Rh6ZnGaSn4 (P6/mmm)

This crystal was modelled from Co3GaGe2 (P6/mmm; itself a constructed crystal) by replacing 50% of the Ga by Zn in an ordered pattern, then replacing Ge by Sn, then replacing Co by Rh.

We optimised the atoms and lattice with plane-wave PBEsol in our DFT code, keeping the symmetry. For comparison we relaxed it with the hybrid HSE06 (our DFT code) and the machine-learned potential MACE-MPA-0.

Computing times, on virtual CPUs of a shared AMD EPYC server
Method | k-points | One run
PBEsol (our DFT code) | 7×7×4 | 53 s on 1 CPU
rMS-RPBEl (VASP) | 7×7×4 | not given
r2SCAN (our DFT code) | 7×7×4 | 45 s on 1 CPU
HSE06 (our DFT code) | 7×7×4 | 47 s on 8 CPUs
MACE-MPA-0 | n/a | under 1 s on 1 CPU
PBEsol+DMFT (w2dynamics) | 8×8×4 | not given
One run is the wall time to compute the 12-atom cell from scratch, at fixed geometry with those k-points, plus any analysis of its bands, orbitals and charges, which differs between methods. DMFT's k-points and times are for primitive cells, which can have fewer atoms, and one run covers its bands and all the iterations of its loop.

A machine-learned potential finds that this structure, once disturbed, distorts and gains at least 13 meV per atom. HSE06 tends to make a metal's bands too wide and its moments too large, so a GGA is often nearer to measurement. The density of states is a broadened average over interpolated bands, and can be 20% or more from the value at the Fermi level itself.

{"space_group": "P6/mmm (No. 191)", "abc_angstrom": [5.462, 5.462, 8.586], "angles": [90, 90, 120], "sites": [["Rh", "3f", 0, 0.5, 0], ["Rh", "3g", 0, 0.5, 0.5], ["Zn", "1a", 0, 0, 0], ["Ga", "1b", 0, 0, 0.5], ["Sn", "4h", 0.3333, 0.6667, 0.25]]}

At 0 K, PBEsol finds it unstable, with imaginary vibration at the zone centre (down to 102i cm⁻¹).

Property | PBEsol | HSE06 | MACE-MPA-0
Formation energy (eV/atom) | −0.365 | −0.536 | −0.344
Volume per atom (Å³) | 18.48 | 18.63 | 19.29
Bulk modulus (GPa) | 150 | 147 | 113
Density of states within 0.4 eV of E_F (states/eV per atom) | 0.65 | 0.44 | n/a
Shear modulus (GPa) | 64 | 64 | 51
Debye temperature from elasticity (K) | 333 | 333 | 300
Highest phonon at Γ (cm⁻¹) | 301 | 301 | 248

It has no band gap in PBEsol, and the states at the Fermi level are mainly Rh d. It has none in HSE06 either. Dynamical mean-field theory (PBEsol+DMFT in w2dynamics; U = 4.5 eV and J = 0.67 eV on Rh d) describes the paramagnet at 600 K. Such results depend on U and J. The paramagnet is a Fermi liquid. It has a mass enhancement of 1.1 and no large unscreened d moment.